Relaxed structures: amorphous SiO2/HfO2 with an oxide layer of 75% Mg and 25% Hg

Each slab has the added oxide between SiO2 below and HfO2 above. Learned potentials melted, quenched and relaxed it. DFT then relaxed only its middle, for up to 12 steps.

A slab (Hf24Hg2Mg6O104Si24), relaxed in r2SCAN:
160
Lattice="10.5 0 0 0 10.5 0 0 0 28" pbc="T T F"
O 6.463 9.793 5.101
O 0.962 0.732 5.155
O 8.982 10.395 5.162
O 8.366 7.775 5.339
O 3.79 0.089 5.383
O 9.45 2.54 5.403
O 7.145 3.904 5.482
O 9.337 5.275 5.712
Si 7.912 9.303 5.68
Si 9.97 1.032 5.762
O 4.889 5.607 5.785
O 4.597 8.189 5.829
Si 5.062 9.721 5.939
Si 2.286 0.317 6.019
O 4.737 3.018 6.025
Si 8.681 3.822 6.05
Si 5.747 4.28 6.217
Si 9.066 6.73 6.394
Si 4.341 6.861 6.69
O 0.046 7.358 6.724
O 1.889 9.407 6.73
O 2.49 1.681 6.892
O 2.732 6.909 7.035
Si 3.699 2.698 7.215
Si 1.471 7.931 7.288
O 7.829 9.237 7.314
O 9.979 0.842 7.378
O 5.452 10.163 7.478
O 8.748 3.639 7.67
O 8.011 6.479 7.654
O 3.157 4.156 7.755
O 6.177 4.528 7.768
O 5.326 6.929 8
O 4.516 2.015 8.434
O 0.675 4.201 8.394
Si 6.609 5.971 8.374
Si 6.807 9.943 8.368
O 7.691 0.769 8.762
Si 9.319 0.764 8.852
Si 9.741 3.632 8.928
O 1.119 8.116 8.913
Si 2.161 4.1 9.034
O 9.785 2.147 9.579
O 9.802 9.92 9.603
O 2.441 2.663 9.807
O 6.239 9.431 9.797
Si 4.026 2.204 9.947
O 7.011 6.004 9.922
O 9.265 4.659 10.053
O 2.677 5.249 10.069
Si 0.006 8.514 10.055
O 9.358 7.334 10.181
O 4.305 0.777 10.639
O 4.746 3.568 10.574
Si 8.527 5.996 10.551
Si 5.323 10.038 11.03
Si 3.819 4.824 11.168
O 0.551 8.728 11.569
O 4.448 8.774 11.577
O 4.721 6.076 11.653
O 8.306 5.737 12.136
O 6.224 0.182 12.2
O 3.045 4.084 12.368
Si 4.851 7.496 12.537
Hg 6.879 4.242 12.752
O 6.368 7.792 13.034
Si 0.088 9.337 13.049
O 0.26 0.434 13.114
O 9.063 8.783 13.376
Mg 7.236 9.588 13.446
Mg 8.096 7.045 13.544
O 3.385 1.613 13.584
Si 3.643 3.204 13.597
O 5.3 3.164 13.624
Mg 5.327 1.102 13.722
O 3.82 7.313 13.762
Mg 10.277 2.102 13.944
O 8.41 2.757 13.966
O 1.176 8.86 14.201
Mg 2.087 0.416 14.503
O 0.185 4.079 14.555
O 2.971 3.991 14.824
O 7.586 5.78 14.909
O 6.178 10.286 14.928
Hf 8.613 4.174 15.307
Hf 2.677 7.946 15.264
Si 1.542 4.494 15.354
O 3.453 9.745 15.439
O 1.031 1.758 15.468
O 1.476 6.132 15.519
Hg 5.842 6.051 16.551
Hf 5.336 9.769 16.611
O 7.373 3.493 16.711
O 4.244 7.641 16.731
O 4.313 1.117 17.016
O 1.584 4.108 16.958
O 9.652 4.619 17.008
O 9.528 0.781 17.057
O 9.565 7.708 17.091
O 4.584 4.174 17.154
O 1.665 8.067 17.301
Hf 0.611 2.075 17.368
Mg 0.069 9.47 17.424
Hf 0.44 6.244 17.46
O 6.726 8.509 17.509
O 6.656 0.619 17.592
Hf 5.765 2.525 17.579
O 1.479 0.285 17.871
O 7.216 5.895 18.362
Hf 8.181 7.699 18.538
Hf 8.332 0.904 18.621
Hf 3.148 4.29 18.568
Hf 8.347 4.277 18.598
Hf 3.284 7.606 18.587
Hf 3.178 0.87 18.664
O 1.945 5.985 18.743
O 2.019 2.564 18.796
O 4.111 9.503 18.947
O 9.696 2.548 18.988
O 7.134 2.667 19.06
O 4.387 6.029 19.13
O 9.678 6.033 19.126
O 9.286 9.542 19.071
O 4.456 2.556 19.167
O 8.441 0.798 20.741
O 8.441 4.294 20.741
O 8.444 7.792 20.738
O 3.188 0.793 20.755
O 3.189 4.282 20.762
O 3.191 7.78 20.754
O 5.712 0.794 20.938
O 5.714 4.292 20.944
O 0.469 7.795 20.945
O 5.715 7.79 20.934
O 0.466 0.794 20.95
O 0.467 4.293 20.953
Hf 4.594 2.542 21.24
Hf 9.851 2.545 21.232
Hf 4.596 6.04 21.239
Hf 9.852 6.045 21.229
Hf 4.598 9.541 21.232
Hf 9.853 9.544 21.229
Hf 1.934 0.79 22.341
Hf 7.182 0.795 22.323
Hf 1.932 4.289 22.346
Hf 7.186 4.295 22.326
Hf 1.934 7.79 22.339
Hf 7.185 7.794 22.32
O 3.225 2.535 22.719
O 8.473 2.548 22.698
O 3.224 6.039 22.714
O 8.473 6.048 22.692
O 3.225 9.536 22.702
O 8.473 9.545 22.69
O 0.782 2.542 22.77
O 6.033 2.544 22.76
O 0.781 6.045 22.766
O 6.034 6.048 22.76
O 0.783 9.542 22.767
O 6.034 9.544 22.753

A slab (Hf24Hg2Mg6O104Si24), relaxed in r2SCAN:
160
Lattice="10.5 0 0 0 10.5 0 0 0 29" pbc="T T F"
O 3.967 4.629 5.472
O 3.258 1.998 5.707
O 1.226 3.705 5.763
O 4.621 7.228 5.805
Si 2.859 3.557 6.067
O 6.643 5.344 6.135
Si 5.016 5.669 6.219
O 9.648 1.973 6.536
O 9.304 4.615 6.515
O 6.356 9.007 6.47
O 3.869 9.921 6.524
O 8.404 7.239 6.573
Si 10.417 3.417 6.746
Si 4.815 8.59 6.739
O 8.76 9.915 6.697
Si 8.084 5.656 6.9
Si 3.644 0.997 6.954
Si 7.81 8.662 7.102
Si 8.967 0.831 7.484
O 5.014 1.647 7.543
O 2.965 3.715 7.679
O 4.716 5.544 7.797
O 7.546 1.38 8.043
O 2.458 1.23 8.096
O 0.539 3.223 8.265
O 4.599 8.04 8.268
O 8.011 5.58 8.528
O 2.336 6.853 8.452
Si 2.073 2.758 8.631
Si 6.07 1.26 8.69
Si 3.93 6.607 8.695
O 7.625 8.585 8.735
O 9.85 0.458 8.779
O 5.637 10.237 9.058
O 10.43 6.488 9.252
O 0.984 8.976 9.344
Si 1.254 7.376 9.546
Si 8.968 5.951 9.812
Si 6.448 9.079 9.816
O 5.97 2.228 9.961
Si 0.095 10.154 9.963
O 2.447 3.011 10.147
O 4.123 6.03 10.178
O 5.389 8.252 10.71
O 0.954 0.714 10.834
O 8.298 7.12 10.81
O 9.004 4.743 10.856
O 1.925 7.081 11.039
O 7.372 9.675 11.023
O 9.82 9.323 11.121
Si 5.867 2.893 11.434
O 6.192 4.442 11.518
Si 3.22 6.171 11.493
Si 8.466 8.585 11.544
Si 2.854 3.159 11.693
O 4.338 2.567 11.963
O 2.822 4.726 12.069
Hg 4.193 9.399 12.104
O 9.563 1.95 12.192
Si 0.558 1.333 12.284
Mg 7.733 5.266 12.327
O 6.896 2.092 12.433
O 1.777 2.368 12.606
O 4.062 6.87 12.702
Si 8.322 2.371 13.141
O 8.302 8.262 13.084
O 0.444 0.275 13.495
O 8.552 3.912 13.599
O 0.778 5.026 13.861
O 6.542 6.111 14.018
Si 5.016 6.868 14.044
Hg 2.346 9.476 13.98
O 5.624 8.36 14.346
O 8.265 1.503 14.558
Hf 7.562 7.883 14.887
Mg 2.163 5.952 14.973
O 1.211 7.701 14.978
Hf 10.053 4.33 15.16
O 4.146 6.163 15.181
O 9.273 6.536 15.3
Hf 10.021 0.584 15.407
O 0.464 2.463 15.419
O 9.27 9.05 15.472
Si 10.297 7.747 15.748
Mg 6.979 2.448 15.849
Mg 6.341 5.299 15.898
O 5.346 3.581 15.973
O 1.337 10.354 16.009
Mg 2.315 1.51 16.2
O 8.081 4.099 16.215
O 1.016 5.103 16.43
O 6.898 7.162 16.697
O 9.444 0.982 17.237
O 3.796 0.516 17.354
O 0.09 7.884 17.366
O 2.848 2.812 17.571
Mg 1.486 9.339 17.736
O 6.631 2.276 17.82
Hf 4.784 3.734 17.854
O 3.358 8.56 17.919
O 6.108 9.495 18.03
O 10.068 3.397 18.073
Si 4.499 9.741 18.135
Hf 8.105 4.032 18.22
Hf 1.435 4.244 18.164
O 6.229 5.12 18.254
O 3.421 5.257 18.268
O 8.648 5.869 18.674
Hf 6.766 7.207 18.711
O 1.268 0.445 18.848
Hf 10.002 1.516 19.113
Hf 10.092 7.156 19.238
Hf 6.636 0.934 19.337
Hf 2.997 1.442 19.253
O 1.136 5.787 19.33
Hf 3.029 6.967 19.253
O 8.43 0.265 19.47
O 4.542 0.005 19.625
O 4.721 2.691 19.629
O 4.943 7.536 19.633
O 8.311 8.107 19.676
O 1.369 8.235 19.684
O 1.423 2.813 19.753
O 8.246 2.764 19.772
O 10.071 1.588 21.349
O 10.073 6.837 21.349
O 3.075 1.588 21.354
O 6.572 1.59 21.352
O 3.075 6.838 21.352
O 6.568 6.839 21.354
O 3.076 4.115 21.545
O 6.57 4.116 21.546
O 10.075 4.113 21.544
O 3.076 9.365 21.545
O 6.571 9.367 21.544
O 10.073 9.365 21.544
Hf 1.325 2.999 21.832
Hf 4.823 2.998 21.836
Hf 8.322 2.999 21.834
Hf 4.824 8.248 21.835
Hf 1.323 8.251 21.831
Hf 8.322 8.25 21.834
Hf 3.076 0.334 22.936
Hf 6.574 0.336 22.936
Hf 10.074 0.338 22.934
Hf 3.075 5.585 22.936
Hf 6.572 5.584 22.938
Hf 10.075 5.585 22.933
O 1.32 1.63 23.306
O 4.827 1.629 23.312
O 8.325 1.629 23.309
O 1.321 6.879 23.303
O 4.823 6.878 23.31
O 8.325 6.876 23.304
O 1.326 4.437 23.36
O 4.822 4.434 23.367
O 8.323 4.435 23.36
O 1.326 9.689 23.358
O 4.824 9.686 23.363
O 8.322 9.687 23.36

A slab (Hf24Hg2Mg6O104Si24), relaxed in r2SCAN:
160
Lattice="10.5 0 0 0 10.5 0 0 0 29" pbc="T T F"
O 2.502 4.258 5.404
O 5.231 5.897 5.626
O 10.445 3.09 5.822
Si 3.899 4.96 6.053
O 7.493 2.953 6.248
O 7.966 6.501 6.283
Si 1.437 3.488 6.417
O 4.702 3.563 6.381
Si 9.06 3.06 6.763
Si 6.396 6.218 6.77
O 0.376 6.528 6.795
O 3.147 6.063 7.026
O 2.119 2.193 7.081
Si 6.14 3.351 7.13
Si 9.309 6.097 7.166
O 9.16 4.525 7.407
O 5.918 7.503 7.626
O 6.425 4.864 7.707
Si 1.668 5.991 7.716
O 9.197 1.808 7.796
O 1.319 4.409 7.777
O 5.834 2.175 8.2
O 3.481 0.656 8.446
O 5.696 10.062 8.364
Si 2.323 1.757 8.633
O 9.209 6.753 8.614
Si 6.169 8.598 8.785
Si 5.029 0.92 8.864
O 7.749 8.847 8.977
O 0.892 1.212 9.155
O 1.892 6.64 9.196
Si 9.854 1.72 9.278
Si 8.813 7.888 9.695
O 2.951 2.759 9.77
O 10.003 3.15 9.939
O 5.455 8.021 10.132
O 9.033 0.757 10.261
O 9.98 8.841 10.265
O 4.974 1.222 10.479
Si 2.168 6.193 10.742
O 1.324 4.812 10.894
O 6.359 5.598 10.971
O 3.772 6.172 11.013
Si 3.797 2.208 11.051
O 9.119 5.082 11.095
O 8.166 7.385 11.084
Si 10.397 4.099 11.171
Si 5.261 6.817 11.241
Si 9.769 10.149 11.194
Si 7.834 5.891 11.595
O 0.779 10.474 11.578
O 1.549 7.227 11.818
O 4.405 3.401 11.914
O 2.788 1.422 12.077
Si 1.959 0.137 12.639
O 10.375 3.403 12.63
O 8.889 10.233 12.591
O 5.612 7.33 12.739
O 2.796 9.289 12.843
Hg 7.688 1.392 12.964
O 7.881 5.702 13.2
Si 1.996 7.897 13.23
O 6.56 3.006 13.355
Si 4.989 3.399 13.435
Mg 1.524 2.772 13.654
O 2.166 4.529 13.661
Mg 9.334 4.601 13.912
O 1.268 0.655 13.995
O 4.75 4.903 14.097
O 3.04 6.993 14.072
O 0.672 8.238 14.082
O 4.123 2.335 14.323
Mg 9.529 9.283 14.267
Hf 6.676 6.894 14.433
Si 3.181 5.413 14.451
O 8.026 8.168 14.581
O 8.737 3.067 15.014
O 1.101 2.417 15.564
O 10.065 5.337 15.636
Si 1.083 0.811 15.741
O 7.055 5.029 15.75
O 5.659 10.357 15.714
O 10.128 10.431 15.843
Si 7.525 3.49 15.993
O 2.658 0.28 16.123
Hf 4.593 1.486 16.058
O 2.965 5.353 16.073
O 6.241 2.562 16.225
Hg 0.411 7.099 16.159
Mg 10.287 3.517 16.281
O 5.933 7.465 16.3
Hf 6.041 9.245 17.232
Mg 6.071 5.739 17.25
O 3.79 2.911 17.5
O 8.381 3.338 17.477
O 8.093 8.613 17.622
O 0.889 8.704 17.637
O 0.854 0.882 17.656
O 4.047 8.566 17.732
Hf 2.761 4.655 17.884
Hf 9.481 10.17 17.922
O 0.795 3.864 17.966
O 4.623 0.502 18.11
O 7.61 0.556 18.055
Hf 2.645 10.082 18.08
Mg 9.209 4.836 18.461
O 4.574 5.604 18.464
O 7.436 5.794 18.595
O 2.263 6.314 19.001
Hf 7.929 2.191 19.201
Hf 4.228 2.13 19.313
Hf 0.824 2.267 19.275
O 9.797 6.407 19.269
Hf 4.144 7.348 19.288
Hf 7.981 7.485 19.293
O 9.657 1.047 19.43
Hf 0.803 7.598 19.366
O 2.506 0.974 19.549
O 6.041 8.342 19.557
O 6.082 2.925 19.691
O 9.628 8.918 19.747
O 2.669 3.512 19.786
O 9.51 3.478 19.847
O 2.569 8.771 19.822
O 0.83 2.282 21.438
O 4.327 2.282 21.439
O 7.829 2.284 21.438
O 0.831 7.532 21.44
O 4.328 7.532 21.441
O 7.832 7.533 21.441
O 0.835 4.809 21.635
O 4.334 4.808 21.635
O 7.835 4.811 21.632
O 0.834 10.058 21.634
O 4.333 10.058 21.635
O 7.834 10.059 21.632
Hf 2.584 3.694 21.924
Hf 6.084 3.695 21.922
Hf 9.584 3.696 21.922
Hf 2.583 8.944 21.926
Hf 6.083 8.946 21.924
Hf 9.583 8.945 21.925
Hf 0.834 1.031 23.022
Hf 4.334 1.031 23.023
Hf 7.834 1.031 23.021
Hf 0.836 6.28 23.025
Hf 4.336 6.279 23.025
Hf 7.835 6.28 23.024
O 2.58 2.324 23.397
O 6.081 2.325 23.393
O 9.581 2.325 23.394
O 2.587 5.132 23.45
O 6.086 5.133 23.448
O 9.585 5.133 23.448
O 2.581 7.574 23.4
O 6.081 7.574 23.396
O 9.583 7.575 23.398
O 2.584 10.382 23.449
O 6.085 10.383 23.448
O 9.584 10.383 23.448

A slab (Hf24Hg2Mg6O104Si24), relaxed in r2SCAN:
160
Lattice="10.5 0 0 0 10.5 0 0 0 28" pbc="T T F"
O 4.016 4.548 5.218
O 1.372 5.433 5.337
O 9.2 5.596 5.29
O 5.059 8.904 5.299
O 6.581 5.103 5.424
O 3.246 7.139 5.398
O 7.426 7.683 5.463
O 7.062 10.428 5.536
O 5.934 2.507 5.582
O 8.515 2.015 5.685
O 2.529 9.743 5.676
Si 2.9 5.617 5.806
O 0.161 3.307 5.858
Si 5.436 4.038 5.89
Si 7.759 6.128 5.872
O 0.315 0.647 5.988
Si 0.003 4.905 6.011
Si 3.629 8.592 5.97
Si 6.535 8.962 5.965
Si 7.073 1.446 6.116
Si 9.963 1.967 6.388
Si 1.467 10.311 6.761
O 2.956 5.472 7.431
O 5.168 4.098 7.505
O 7.894 6.068 7.483
O 0.84 8.974 7.48
O 10.377 5.223 7.61
O 3.792 8.636 7.606
O 6.391 8.9 7.604
O 7.075 1.338 7.734
O 2.117 0.875 7.835
O 9.82 1.981 8.008
O 5.305 6.587 7.964
Si 4.356 5.309 8.229
O 4.625 1.343 8.314
Si 5.158 8.145 8.347
Si 9.157 5.873 8.463
O 9.716 7.326 8.808
Si 10.397 8.725 8.793
O 9.147 9.788 8.921
Si 3.186 1.125 8.996
Si 6.083 1.515 8.975
Si 10.081 1.828 9.572
O 2.799 2.541 9.688
O 6.524 0.204 9.809
O 8.654 5.214 9.842
O 4.215 5.348 9.82
O 5.401 8.277 9.925
O 0.7 0.773 10.034
O 6.159 2.768 9.995
Si 8.086 10.332 10.039
O 0.89 8.74 10.082
O 3.078 10.385 10.074
O 0.24 3.223 10.214
O 8.748 1.318 10.358
Si 1.565 10.063 10.683
Si 1.842 3.097 10.838
O 7.801 9.137 11.112
O 2.369 4.554 11.281
Si 6.302 8.444 11.286
Si 3.887 5.14 11.39
Mg 7.58 5.383 11.395
Si 5.639 2.68 11.575
O 4.508 1.637 11.756
O 5.176 4.231 11.877
O 6.618 6.97 11.951
O 1.467 2.462 12.243
Mg 10.21 3.42 12.154
O 1.69 10.107 12.255
O 5.303 9.115 12.367
Mg 3.883 10.497 12.399
O 6.956 2.468 12.488
O 3.782 6.308 12.484
O 8.658 4.354 13.049
O 9.475 1.876 13.099
Mg 5.175 7.386 13.344
Mg 0.793 1.047 13.386
Si 8.151 2.682 13.545
O 3.164 0.171 14.239
Hg 2.64 6.042 14.569
Hg 9.075 5.248 14.899
O 1.422 1.998 15.022
O 1.212 7.732 15.027
O 4.378 7.757 15.021
Mg 2.804 8.947 14.971
O 7.871 2.723 15.078
Si 2.979 1.483 15.165
O 4.218 2.473 15.152
O 9.525 6.303 16.536
O 2.903 1.002 16.75
O 9.739 1.122 16.849
O 2.797 6.304 16.765
O 6.346 6.421 16.827
O 6.274 1.173 16.897
O 9.781 3.643 16.876
O 2.748 8.883 16.923
O 6.269 3.687 17.003
O 9.716 8.784 16.993
O 6.325 8.904 16.967
Hf 7.994 2.321 17.14
O 2.688 3.548 17.054
Hf 4.615 7.591 17.127
Hf 0.987 7.652 17.08
Hf 0.928 2.357 17.159
Hf 4.646 2.436 17.205
Hf 7.958 7.657 17.349
Hf 9.737 4.943 18.449
Hf 2.748 4.988 18.406
Hf 6.266 5.05 18.434
O 0.91 6.146 18.436
Hf 6.251 10.32 18.437
Hf 9.781 10.279 18.418
Hf 2.806 10.241 18.464
O 1.072 0.913 18.584
O 4.507 6.163 18.589
O 4.495 0.94 18.685
O 8.03 0.882 18.663
O 8.067 6.182 18.71
O 8.056 3.613 18.845
O 1.044 8.883 18.848
O 4.499 8.877 18.839
O 0.923 3.63 18.893
O 4.513 3.686 18.891
O 8.008 8.886 18.932
O 6.263 4.783 20.55
O 9.761 4.782 20.549
O 2.761 4.782 20.55
O 2.76 10.034 20.562
O 6.263 10.033 20.56
O 9.759 10.034 20.565
O 2.761 2.253 20.749
O 6.258 2.254 20.75
O 9.759 2.255 20.751
O 2.761 7.508 20.754
O 6.26 7.507 20.753
O 9.761 7.507 20.755
Hf 1.011 3.368 21.031
Hf 4.51 3.367 21.034
Hf 8.009 3.369 21.032
Hf 1.011 8.622 21.047
Hf 4.511 8.62 21.044
Hf 8.01 8.621 21.045
Hf 2.76 0.785 22.144
Hf 6.26 0.782 22.143
Hf 9.759 0.786 22.145
Hf 2.76 6.029 22.136
Hf 6.26 6.03 22.136
Hf 9.76 6.029 22.137
O 1.01 4.734 22.506
O 4.511 4.734 22.507
O 8.013 4.735 22.506
O 1.011 9.988 22.521
O 4.514 9.986 22.518
O 8.008 9.988 22.521
O 1.01 1.93 22.561
O 4.508 1.928 22.564
O 8.008 1.93 22.562
O 1.01 7.174 22.565
O 4.509 7.174 22.566
O 8.008 7.175 22.565

A slab (Hf24Hg2Mg6O104Si24), relaxed in r2SCAN:
160
Lattice="10.5 0 0 0 10.5 0 0 0 28" pbc="T T F"
O 4.233 2.712 5.129
O 6.726 3.791 5.059
O 1.91 1.123 5.519
O 9.252 4.657 5.555
Si 5.255 3.833 5.744
O 4.84 5.424 5.723
O 0.233 6.815 5.872
O 0.331 9.541 5.894
Si 3.357 1.663 6.045
Si 7.985 3.82 6.087
O 4.16 0.255 6.273
O 8.543 8.26 6.348
O 8.288 2.269 6.406
Si 10.364 5.351 6.511
Si 10.164 8.204 6.507
Si 1.011 0.326 6.62
O 1.026 4.237 6.654
O 6.202 9.382 6.747
O 4.175 7.852 6.879
Si 4.406 6.244 7.089
Si 4.647 9.438 7.126
O 10.489 1.35 7.325
O 2.946 2.609 7.326
O 5.408 3.419 7.341
Si 7.622 9.087 7.401
O 7.623 4.59 7.477
O 3.037 5.492 7.479
Si 8.918 1.454 7.644
Si 2.288 4.052 7.655
O 8.337 10.475 7.737
O 1.908 10.267 7.844
O 9.9 5.67 8.043
O 10.433 8.205 8.121
Si 6.268 4.406 8.33
O 5.475 5.844 8.297
O 4.267 9.809 8.667
O 7.386 8.302 8.786
O 8.599 2.178 9.041
Si 10.288 6.881 9.049
O 1.782 3.803 9.166
Si 2.847 10.437 9.167
O 3.116 1.472 9.63
O 6.574 3.697 9.74
O 1.01 6.627 10.064
Si 2.115 2.607 10.226
O 9.14 7.071 10.17
Si 7.748 2.695 10.334
Si 7.813 7.957 10.295
O 2.209 9.668 10.419
O 0.851 1.883 10.871
O 7.162 1.321 10.993
O 6.84 6.949 11.085
O 8.031 9.318 11.091
O 2.924 3.431 11.364
O 4.947 5.165 11.356
O 8.49 3.54 11.493
Hg 4.817 7.408 11.476
Mg 0.742 10.39 11.548
Si 1.071 6.789 11.701
O 2.661 6.278 11.793
Si 7.968 0.217 11.894
Si 3.484 4.833 11.881
O 9.486 0.647 12.2
Mg 6.961 5.21 12.208
Mg 10.136 2.585 12.304
O 0.781 8.253 12.296
Hg 3.633 9.516 12.408
O 0.258 5.713 12.647
O 7.12 10.451 13.246
O 1.912 10.405 13.293
O 3.38 4.58 13.48
O 8.257 5.928 13.581
O 1.077 2.364 13.673
O 5.826 2.203 13.906
O 5.761 5.609 13.869
Si 9.804 5.823 14.013
Mg 0.576 8.804 14.212
Mg 3.941 2.632 14.27
Si 1.492 1.038 14.449
Si 6.584 0.898 14.47
Si 4.324 5.419 14.559
O 9.9 4.428 14.883
O 10.165 7.181 14.908
O 0.216 0.171 15.03
O 5.291 0.116 15.114
Mg 7.101 5.907 15.191
O 3.833 6.818 15.168
O 2.824 1.322 15.381
O 7.835 1.071 15.523
O 4.341 4.071 15.495
Hf 9.363 0.237 16.636
O 8.35 5.776 16.712
O 8.293 8.973 16.734
O 3.035 9.081 16.766
Hf 4.29 0.198 16.913
O 10.379 2.134 16.928
Hf 9.681 4.086 16.862
O 5.778 5.744 16.859
O 0.299 9.077 16.924
O 0.415 5.682 17.01
O 5.564 9.017 16.986
O 5.225 2.106 17.13
Hf 4.182 7.405 17.172
Hf 9.629 7.405 17.159
Hf 4.347 3.971 17.441
O 3.239 5.619 17.358
O 7.952 3.627 17.961
O 2.664 0.605 18.206
O 8.011 0.507 18.267
O 2.663 3.489 18.365
Hf 7.007 5.675 18.421
Hf 6.967 9.109 18.399
Hf 1.661 9.222 18.386
Hf 6.747 2.046 18.474
Hf 1.249 2.051 18.483
Hf 1.661 5.666 18.535
O 8.119 7.372 18.667
O 2.759 7.516 18.705
O 0.213 0.304 18.929
O 5.497 0.269 18.875
O 0.184 3.923 18.886
O 5.558 7.306 18.895
O 0.272 7.363 18.909
O 5.639 3.966 18.986
O 1.423 2.119 20.571
O 6.673 2.121 20.57
O 1.421 5.609 20.572
O 6.672 5.611 20.572
O 1.419 9.11 20.568
O 6.669 9.115 20.567
O 4.146 2.111 20.771
O 9.394 2.113 20.765
O 4.143 5.609 20.771
O 9.393 5.612 20.768
O 4.141 9.107 20.765
O 9.392 9.113 20.759
Hf 0.007 0.363 21.051
Hf 5.255 0.359 21.052
Hf 0.01 3.862 21.055
Hf 5.26 3.861 21.058
Hf 0.006 7.362 21.051
Hf 5.255 7.359 21.054
Hf 2.671 2.109 22.158
Hf 7.921 2.111 22.155
Hf 2.67 5.607 22.16
Hf 7.921 5.612 22.157
Hf 2.668 9.105 22.155
Hf 7.92 9.111 22.151
O 1.373 0.363 22.524
O 6.624 0.365 22.524
O 1.376 3.862 22.533
O 6.627 3.864 22.534
O 1.373 7.359 22.527
O 6.625 7.366 22.525
O 3.813 0.354 22.578
O 9.066 0.359 22.576
O 3.819 3.857 22.584
O 9.069 3.86 22.578
O 3.814 7.359 22.582
O 9.066 7.365 22.576

A slab (Hf24Hg2Mg6O104Si24), relaxed in r2SCAN:
160
Lattice="10.5 0 0 0 10.5 0 0 0 29" pbc="T T F"
O 2.177 1.953 5.3
O 4.917 3.121 5.562
O 10.025 1.533 5.718
O 7.594 2.522 5.814
O 1.139 9.95 5.82
O 7.888 10.375 5.947
Si 1.027 1.058 6.078
Si 3.613 2.255 6.073
O 4.228 0.771 6.247
O 7.317 7.693 6.344
Si 8.544 1.323 6.362
Si 6.32 3.353 6.399
O 6.665 4.953 6.406
O 0.892 7.412 6.558
O 9.104 5.886 6.679
O 3.289 8.769 6.698
O 0.946 4.78 6.901
Si 1.653 8.799 6.867
Si 7.343 9.203 6.947
Si 7.544 6.204 6.986
Si 0.102 6.146 7.208
Si 4.272 9.977 7.216
O 5.803 9.532 7.338
O 3.107 3.1 7.373
O 1.308 1.248 7.683
O 6.145 2.661 7.877
Si 2.081 4.221 7.908
O 8.712 1.345 8.007
O 8.376 9.32 8.227
O 3.034 5.487 8.263
O 1.35 9.315 8.408
O 3.615 0.023 8.601
O 7.179 6.339 8.565
Si 2.012 0.276 8.795
O 10.498 6.438 8.788
Si 8.544 0.18 9.131
O 1.355 3.689 9.285
Si 5.684 3.185 9.385
O 5.095 4.684 9.467
Si 3.782 5.668 9.701
O 7.16 0.286 10.011
O 6.409 8.268 9.998
O 4.535 2.218 10.056
Si 7.312 6.889 10.074
O 3.913 7.201 10.124
O 9.672 0.229 10.277
O 7.03 3.043 10.321
O 1.933 0.401 10.356
Si 10.384 6.762 10.365
O 8.829 7.229 10.502
Si 1.431 4.275 10.808
Mg 2.362 9.004 10.815
Si 6.29 9.664 10.757
O 2.881 4.985 10.9
O 4.736 10.141 10.896
O 0.854 7.845 10.993
O 0.191 5.302 11.093
Si 4.483 1.226 11.332
O 6.667 6.045 11.263
Si 7.151 2.495 11.843
Mg 4.715 7.659 11.792
Si 9.63 0.461 11.888
O 1.361 3.168 11.98
O 5.882 1.515 12.139
O 8.485 1.602 12.23
O 6.602 9.202 12.304
O 3.284 1.352 12.398
O 0.537 0.803 12.565
O 3.2 8.767 12.702
O 9.142 9.633 12.678
Si 1.767 1.846 12.811
O 7.104 3.66 12.92
O 4.945 6.356 13.122
O 8.179 7.205 13.2
Si 7.907 8.76 13.242
Hf 6.957 5.591 13.263
Hg 1.678 7.509 13.442
Hg 10.206 6.135 14.299
O 1.87 1.984 14.414
Mg 3.952 10.01 14.492
Mg 7.196 0.636 14.645
Si 4.661 6.636 14.689
O 7.505 9.249 14.721
O 5.348 0.892 14.81
O 8.412 5.142 14.835
O 6.102 5.982 15.132
O 4.626 8.207 15.092
O 3.468 5.743 15.263
Mg 6.252 8.548 16.096
O 3.428 0.405 16.445
Hf 1.931 1.845 16.432
Hf 5.358 1.909 16.547
O 6.331 3.599 16.504
O 7.359 0.974 16.595
O 0.128 0.966 16.699
O 3.688 3.047 16.715
Hf 7.406 5.222 16.662
O 1.354 3.821 16.808
Mg 8.973 2.033 17.027
Hf 3.118 4.944 17.012
O 9.074 6.566 17.208
O 8.956 3.913 17.276
O 1.673 6.432 17.294
O 6.495 7.027 17.322
Hf 10.476 5.162 17.433
O 5.533 9.381 17.789
O 8.864 9.303 17.894
O 4.753 5.929 18.004
O 1.858 9.25 18.007
Hf 3.627 10.222 18.412
Hf 0.114 10.278 18.442
O 5.39 1.322 18.533
Hf 7.253 10.427 18.503
O 2.025 1.303 18.556
O 8.936 1.238 18.784
O 3.411 5.534 19.057
Hf 1.875 7.422 19.059
Hf 8.794 7.409 19.062
Hf 5.622 7.463 19.123
O 0.164 5.663 19.29
O 7.287 5.807 19.309
O 3.736 8.292 19.327
O 0.094 8.302 19.449
O 7.221 8.572 19.623
O 0.2 3.05 20.163
O 3.692 3.063 20.177
O 7.188 3.08 20.169
O 0.269 0.473 20.381
O 3.703 0.466 20.362
O 7.11 0.597 20.429
Hf 1.946 2.053 20.553
Hf 5.444 2.096 20.593
Hf 8.93 2.119 20.651
O 1.929 6.499 21
O 5.431 6.498 20.995
O 8.943 6.495 20.999
Hf 0.201 4.961 21.199
Hf 3.7 4.965 21.197
Hf 7.205 4.962 21.197
O 1.949 3.976 21.696
O 5.45 3.978 21.694
O 8.949 3.972 21.704
O 1.934 9.069 21.677
O 5.439 9.071 21.665
O 8.934 9.065 21.68
Hf 0.179 10.168 22.224
Hf 3.681 10.17 22.214
Hf 7.182 10.17 22.226
O 1.939 1.006 22.379
O 5.438 1.006 22.381
O 8.94 1.002 22.397
Hf 1.936 7.401 22.806
Hf 5.437 7.406 22.801
Hf 8.94 7.398 22.807
O 0.19 6.147 22.944
O 3.69 6.151 22.938
O 7.19 6.153 22.935
O 0.186 8.588 23.526
O 3.692 8.592 23.517
O 7.179 8.591 23.526
